Relaxed point defects in BaZr4N6 (P2/c)

Each is one defect in a periodic cell, named by the atoms that it adds and removes. Nearby atoms may have rearranged, and its site needn't be the most stable one. Unless it was free, the lattice is the bulk crystal's, which may come from another functional.

One interstitial He atom (Ba6HeN36Zr24), relaxed in r2SCAN with the lattice free:
67
Lattice="-0.0777 -6.5525 5.6805 9.1383 0 5.6357 -9.4493 -6.5522 17.0867" pbc="T T T"
N 4.548 -0.799 4.239
Ba -0.059 -1.348 4.251
N -2.315 -2.451 5.239
Zr 3.119 -2.467 5.183
N 2.159 -4.098 6.122
Zr 5.972 -0.811 6.168
Ba -0.098 -5.205 7.102
N 4.51 -2.455 7.078
Zr 3.08 -4.082 8.023
N 6.862 -4.099 8.035
N -2.355 -4.099 8.08
N 2.039 -5.754 8.91
Zr 5.934 -5.739 9.008
N 2.121 -2.45 8.963
Zr 5.901 -2.468 8.973
Zr -3.283 -5.738 9.053
N 4.471 -4.095 9.919
N -4.743 -4.095 9.963
Zr 3.009 -5.738 10.83
N 6.905 -5.755 10.927
N -2.312 -5.756 10.971
N 1.999 -7.348 11.752
N 2.08 -4.1 11.804
Zr 5.863 -4.082 11.814
Zr -3.321 -7.364 11.892
Zr -3.351 -4.081 11.859
N 4.433 -5.75 12.758
N -4.781 -5.749 12.804
Ba -0.175 -5.255 12.78
Zr 2.973 -7.365 13.67
Zr 3.001 -4.081 13.705
N -2.349 -7.347 13.811
N 6.865 -7.348 13.767
N -7.254 -5.753 14.635
N 1.962 -5.756 14.591
Zr -3.392 -9.02 14.699
Zr -3.358 -5.737 14.733
Ba -0.214 -7.899 15.622
N 4.395 -7.352 15.598
N -4.822 -7.35 15.644
Zr 2.965 -9.021 16.545
Zr 2.933 -5.739 16.51
Zr -6.251 -9.02 16.589
N -2.477 -9 16.599
N -2.39 -5.753 16.653
N 1.929 -7.348 17.431
N -7.293 -7.347 17.476
Zr -3.404 -7.362 17.573
N 4.356 -9.008 18.438
N -4.861 -9.007 18.485
He -0.253 -8.951 18.464
N -2.507 -10.651 19.439
Zr -6.29 -10.634 19.429
Zr -6.323 -7.362 19.395
Zr 2.898 -7.362 19.351
N -2.434 -7.347 19.492
N 1.971 -9 20.325
N -7.25 -9.003 20.368
Zr -3.47 -9.02 20.379
N -4.9 -10.647 21.325
Ba -0.291 -7.892 21.311
Zr -6.362 -12.29 22.235
N -2.549 -9.002 22.281
N 1.927 -10.651 23.163
Zr -3.508 -10.634 23.219
Ba -0.33 -11.758 24.142
N -4.94 -12.301 24.165
